Relaxed structures from a DFT study of AlMe2(OiPr) adsorbed on Si(100)-(2×1), with one F on each dimer atom

They can include metastable forms and reference structures, such as a clean host or a free molecule. Learned potentials proposed many of the starting structures, and made any amorphous part.

A slab (AlC5F8H29OSi56), relaxed in r2SCAN+rVV10 with the first 32 atoms held:
100
Lattice="10.8715 0 0 0 10.8715 0 0 0 34" pbc="T T F"
H 0.805 0.805 5.004
H 6.24 0.804 5
H 1.912 1.912 5.004
H 7.35 1.914 5
H 3.523 3.523 5.004
H 8.957 3.522 5
H 4.63 4.63 5.004
H 10.068 4.632 5
H 0.804 6.24 5
H 6.241 6.241 5.004
H 7.348 7.348 5.004
H 1.914 7.35 5
H 3.522 8.957 5
H 8.959 8.959 5.004
H 4.632 10.068 5
H 10.066 10.066 5.004
Si 0 0 5.927
Si 5.436 0 5.927
Si 2.718 2.718 5.927
Si 8.154 2.718 5.927
Si 0 5.436 5.927
Si 5.436 5.436 5.927
Si 2.718 8.154 5.927
Si 8.154 8.154 5.927
Si 4.077 1.359 7.286
Si 9.513 1.359 7.286
Si 1.359 4.077 7.286
Si 6.795 4.077 7.286
Si 4.077 6.795 7.286
Si 9.513 6.795 7.286
Si 1.359 9.513 7.286
Si 6.795 9.513 7.286
Si 8.126 0.028 8.646
Si 5.454 2.7 8.645
Si 10.856 2.736 8.639
Si 8.178 5.414 8.643
Si 2.7 5.454 8.644
Si 0.018 8.136 8.643
Si 5.417 8.17 8.638
Si 2.74 10.848 8.644
Si 1.359 1.357 9.928
Si 4.076 4.076 9.938
Si 6.795 6.793 9.926
Si 9.507 9.518 9.925
Si 6.787 1.366 10.081
Si 9.521 4.073 10.065
Si 1.358 6.794 10.066
Si 4.079 9.503 10.065
Si 10.862 0.007 11.254
Si 2.711 2.715 11.262
Si 5.438 5.441 11.261
Si 8.145 8.162 11.252
Si 5.409 0.003 11.46
Si 8.15 2.743 11.461
Si 0.006 5.436 11.46
Si 2.716 8.146 11.46
Si 9.551 1.313 12.72
Si 3.999 1.416 12.733
Si 1.425 4.029 12.743
Si 6.735 4.153 12.733
Si 4.122 6.724 12.741
Si 9.459 6.859 12.711
Si 6.838 9.471 12.718
Si 1.293 9.563 12.714
Si 3.404 4.746 13.8
Si 2.191 0.496 13.912
Si 0.491 2.214 13.916
Si 7.654 5.962 13.911
Si 5.935 7.661 13.914
Si 10.359 8.662 13.912
Si 8.649 10.371 13.922
Si 5.239 2.913 14.077
F 6.409 1.736 14.337
F 2.547 0.107 15.437
F 0.087 2.597 15.428
F 8.046 5.607 15.435
F 5.548 8.066 15.425
F 10.748 8.27 15.423
F 3.027 5.126 15.468
F 8.311 10.705 15.46
O 5.019 3.139 15.812
H 5.86 0.402 16.071
H 7.753 2.295 16.056
H 4.335 0.787 16.904
C 5.415 0.928 16.911
C 5.769 2.393 16.912
C 7.235 2.742 16.9
H 7.379 3.821 16.892
Al 3.91 4.255 16.857
H 2.196 2.346 17.066
H 5.835 5.954 17.056
C 2.527 3.18 17.691
C 4.99 5.642 17.676
H 5.809 0.485 17.828
H 7.682 2.345 17.814
H 5.333 2.836 17.821
H 1.637 3.781 17.901
H 4.395 6.542 17.863
H 2.849 2.754 18.646
H 5.403 5.334 18.642

A slab (AlC5F8H29OSi56), relaxed in r2SCAN+rVV10 with the first 32 atoms held:
100
Lattice="10.8715 0 0 0 10.8715 0 0 0 34" pbc="T T F"
H 0.805 0.805 5.004
H 6.24 0.804 5
H 1.912 1.912 5.004
H 7.35 1.914 5
H 3.523 3.523 5.004
H 8.957 3.522 5
H 4.63 4.63 5.004
H 10.068 4.632 5
H 0.804 6.24 5
H 6.241 6.241 5.004
H 7.348 7.348 5.004
H 1.914 7.35 5
H 3.522 8.957 5
H 8.959 8.959 5.004
H 4.632 10.068 5
H 10.066 10.066 5.004
Si 0 0 5.927
Si 5.436 0 5.927
Si 2.718 2.718 5.927
Si 8.154 2.718 5.927
Si 0 5.436 5.927
Si 5.436 5.436 5.927
Si 2.718 8.154 5.927
Si 8.154 8.154 5.927
Si 4.077 1.359 7.286
Si 9.513 1.359 7.286
Si 1.359 4.077 7.286
Si 6.795 4.077 7.286
Si 4.077 6.795 7.286
Si 9.513 6.795 7.286
Si 1.359 9.513 7.286
Si 6.795 9.513 7.286
Si 8.127 0.026 8.647
Si 5.455 2.7 8.645
Si 10.857 2.736 8.637
Si 8.177 5.415 8.643
Si 2.697 5.455 8.644
Si 0.019 8.137 8.644
Si 5.417 8.172 8.637
Si 2.74 10.845 8.643
Si 1.359 1.353 9.924
Si 4.074 4.078 9.935
Si 6.796 6.799 9.925
Si 9.509 9.516 9.931
Si 6.788 1.365 10.08
Si 9.527 4.077 10.062
Si 1.359 6.796 10.07
Si 4.078 9.501 10.067
Si 10.862 0.009 11.258
Si 2.712 2.71 11.254
Si 5.428 5.455 11.253
Si 8.15 8.156 11.259
Si 5.409 0.001 11.458
Si 8.157 2.746 11.45
Si 0.007 5.44 11.467
Si 2.716 8.146 11.47
Si 9.553 1.321 12.722
Si 3.998 1.414 12.729
Si 1.433 4.025 12.734
Si 6.743 4.169 12.699
Si 9.46 6.858 12.734
Si 6.84 9.472 12.714
Si 1.291 9.566 12.72
Si 4.121 6.724 12.758
Si 3.413 4.728 13.801
Si 2.193 0.499 13.915
Si 0.498 2.219 13.917
Si 7.647 5.951 13.921
Si 5.94 7.666 13.919
Si 10.353 8.676 13.924
Si 8.639 10.387 13.926
Si 5.264 2.924 14.039
F 6.448 1.727 14.209
F 2.56 0.118 15.44
F 0.111 2.609 15.432
F 8.001 5.529 15.439
F 5.559 8.104 15.422
F 10.743 8.291 15.437
F 3.023 5.028 15.47
F 8.283 10.74 15.457
O 5.173 3.138 15.803
H 5.189 0.438 15.885
H 6.976 2.151 16.156
C 6.042 2.246 16.699
Al 4.017 4.234 16.849
C 5.37 0.906 16.851
H 2.325 2.307 17.082
H 5.85 6.04 17.092
H 6.035 0.246 17.412
H 4.424 0.989 17.386
H 4.267 6.69 17.47
C 4.899 5.804 17.577
C 2.665 3.136 17.709
H 1.78 3.743 17.924
H 6.79 3.911 17.871
C 6.312 2.943 18.011
H 7.001 2.305 18.567
H 5.42 3.054 18.633
H 5.108 5.689 18.644
H 2.986 2.703 18.66

A slab (AlC5F8H29OSi56), relaxed in r2SCAN+rVV10 with the first 32 atoms held:
100
Lattice="10.8715 0 0 0 10.8715 0 0 0 34" pbc="T T F"
H 0.805 0.805 5.004
H 6.24 0.804 5
H 1.912 1.912 5.004
H 7.35 1.914 5
H 3.523 3.523 5.004
H 8.957 3.522 5
H 4.63 4.63 5.004
H 10.068 4.632 5
H 0.804 6.24 5
H 6.241 6.241 5.004
H 7.348 7.348 5.004
H 1.914 7.35 5
H 3.522 8.957 5
H 8.959 8.959 5.004
H 4.632 10.068 5
H 10.066 10.066 5.004
Si 0 0 5.927
Si 5.436 0 5.927
Si 2.718 2.718 5.927
Si 8.154 2.718 5.927
Si 0 5.436 5.927
Si 5.436 5.436 5.927
Si 2.718 8.154 5.927
Si 8.154 8.154 5.927
Si 4.077 1.359 7.286
Si 9.513 1.359 7.286
Si 1.359 4.077 7.286
Si 6.795 4.077 7.286
Si 4.077 6.795 7.286
Si 9.513 6.795 7.286
Si 1.359 9.513 7.286
Si 6.795 9.513 7.286
Si 8.13 0.018 8.642
Si 5.45 2.698 8.643
Si 10.854 2.743 8.645
Si 8.183 5.416 8.641
Si 2.695 5.45 8.644
Si 0.019 8.125 8.642
Si 5.42 8.178 8.643
Si 2.737 10.86 8.642
Si 1.365 1.371 9.934
Si 4.064 4.067 9.936
Si 6.811 6.802 9.921
Si 9.504 9.499 9.921
Si 6.793 1.363 10.067
Si 9.524 4.086 10.079
Si 1.348 6.777 10.072
Si 4.079 9.524 10.063
Si 5.45 5.434 11.219
Si 10.863 10.869 11.219
Si 2.706 2.725 11.3
Si 8.164 8.144 11.278
Si 8.158 2.723 11.449
Si 2.712 8.152 11.426
Si 5.43 0.016 11.467
Si 0.005 5.428 11.509
Si 9.583 1.303 12.69
Si 6.738 4.143 12.702
Si 4.144 6.743 12.662
Si 6.847 9.468 12.722
Si 1.294 9.566 12.673
Si 4.021 1.423 12.766
Si 1.404 4.005 12.815
Si 9.459 6.848 12.784
Si 2.215 0.453 13.923
Si 3.263 4.956 13.899
Si 7.613 5.945 13.938
Si 5.916 7.662 13.902
Si 10.374 8.696 13.924
Si 8.655 10.392 13.908
Si 0.496 2.152 13.979
Si 4.962 3.237 13.952
H 10.817 5.069 14.999
F 2.886 5.712 15.343
F 5.502 2.846 15.405
F 5.488 8.03 15.403
F 10.805 8.427 15.446
F 2.592 10.769 15.379
F 8.274 10.79 15.414
F 10.789 2.346 15.456
F 7.864 5.555 15.47
C 0.046 5.21 16.085
O 2.596 3.35 16.333
H 10.624 6.24 16.301
H 10.166 4.56 16.539
H 3.636 1.616 16.584
Al 1.838 4.861 16.799
H 1.266 1.228 17.247
C 3.122 2.347 17.213
H 4.887 3.514 17.676
C 1.987 1.649 17.945
C 4.136 2.918 18.193
H 2.017 6.889 18.309
C 2.418 5.872 18.359
H 3.505 5.952 18.437
H 2.373 0.843 18.573
H 1.464 2.359 18.594
H 4.647 2.103 18.711
H 3.651 3.542 18.945
H 2.062 5.445 19.302

A slab (AlC5F8H29OSi56), relaxed in r2SCAN+rVV10 with the first 32 atoms held:
100
Lattice="10.8715 0 0 0 10.8715 0 0 0 34" pbc="T T F"
H 0.805 0.805 5.004
H 6.24 0.804 5
H 1.912 1.912 5.004
H 7.35 1.914 5
H 3.523 3.523 5.004
H 8.957 3.522 5
H 4.63 4.63 5.004
H 10.068 4.632 5
H 0.804 6.24 5
H 6.241 6.241 5.004
H 7.348 7.348 5.004
H 1.914 7.35 5
H 3.522 8.957 5
H 8.959 8.959 5.004
H 4.632 10.068 5
H 10.066 10.066 5.004
Si 0 0 5.927
Si 5.436 0 5.927
Si 2.718 2.718 5.927
Si 8.154 2.718 5.927
Si 0 5.436 5.927
Si 5.436 5.436 5.927
Si 2.718 8.154 5.927
Si 8.154 8.154 5.927
Si 4.077 1.359 7.286
Si 9.513 1.359 7.286
Si 1.359 4.077 7.286
Si 6.795 4.077 7.286
Si 4.077 6.795 7.286
Si 9.513 6.795 7.286
Si 1.359 9.513 7.286
Si 6.795 9.513 7.286
Si 8.139 0.015 8.642
Si 5.452 2.702 8.641
Si 10.852 2.741 8.639
Si 8.179 5.417 8.645
Si 2.695 5.46 8.644
Si 0.024 8.13 8.647
Si 5.413 8.173 8.639
Si 2.737 10.847 8.646
Si 1.356 1.361 9.924
Si 4.072 4.082 9.929
Si 6.793 6.799 9.923
Si 9.518 9.509 9.934
Si 6.795 1.359 10.055
Si 9.538 4.093 10.073
Si 1.362 6.793 10.084
Si 4.062 9.488 10.074
Si 0.009 0.001 11.257
Si 2.703 2.729 11.251
Si 5.427 5.451 11.252
Si 8.154 8.146 11.255
Si 8.165 2.726 11.429
Si 5.429 10.861 11.429
Si 0.024 5.439 11.499
Si 2.716 8.13 11.5
Si 9.562 1.315 12.703
Si 4.011 1.4 12.678
Si 6.755 4.144 12.68
Si 9.462 6.86 12.742
Si 6.84 9.464 12.702
Si 1.295 9.564 12.744
Si 1.454 4.026 12.775
Si 4.13 6.702 12.776
Si 2.215 0.51 13.914
Si 0.498 2.205 13.914
Si 5.006 3.148 13.878
Si 7.646 5.939 13.914
Si 5.952 7.657 13.914
Si 10.332 8.693 13.924
Si 8.63 10.396 13.903
Si 3.282 4.873 14.029
F 1.319 6.822 14.277
F 5.58 2.572 15.273
F 2.624 0.194 15.436
F 0.097 2.534 15.438
F 7.968 5.532 15.436
F 5.625 8.06 15.437
F 8.231 10.794 15.406
F 10.582 8.442 15.505
O 2.868 5.292 15.628
Al 1.506 6.653 15.996
H 10.492 4.899 16.211
H 3.247 8.554 16.161
H 3.554 2.666 16.295
H 5.498 4.605 16.281
C 2.522 8.09 16.835
C 3.421 4.747 16.905
C 0.082 5.644 16.865
H 5.016 6.186 16.937
H 1.978 3.158 16.956
C 3.056 3.29 17.036
C 4.881 5.108 17.024
H 10.15 6.306 17.199
H 1.861 8.889 17.181
H 2.863 5.312 17.657
H 3.091 7.759 17.71
H 0.421 5.101 17.753
H 3.376 2.929 18.016
H 5.247 4.793 18.002

The free adsorbate (AlC5H13O), relaxed in r2SCAN+rVV10:
20
AlC5H13O
Al -0.844 1.18 0.201
C -0.927 3.01 -0.438
H -1.887 3.225 -0.915
H -0.14 3.229 -1.161
H -0.831 3.726 0.384
C -2.072 0.382 1.487
H -2.819 1.09 1.851
H -1.543 -0.011 2.36
H -2.612 -0.465 1.053
C 2.138 -1.176 0.454
C 0.761 -1.132 -0.188
C 0.725 -1.895 -1.501
O 0.406 0.218 -0.428
H 2.444 -2.205 0.653
H 2.141 -0.627 1.396
H 2.87 -0.716 -0.213
H 0.037 -1.591 0.505
H -0.271 -1.851 -1.943
H 1.431 -1.45 -2.205
H 0.992 -2.943 -1.352
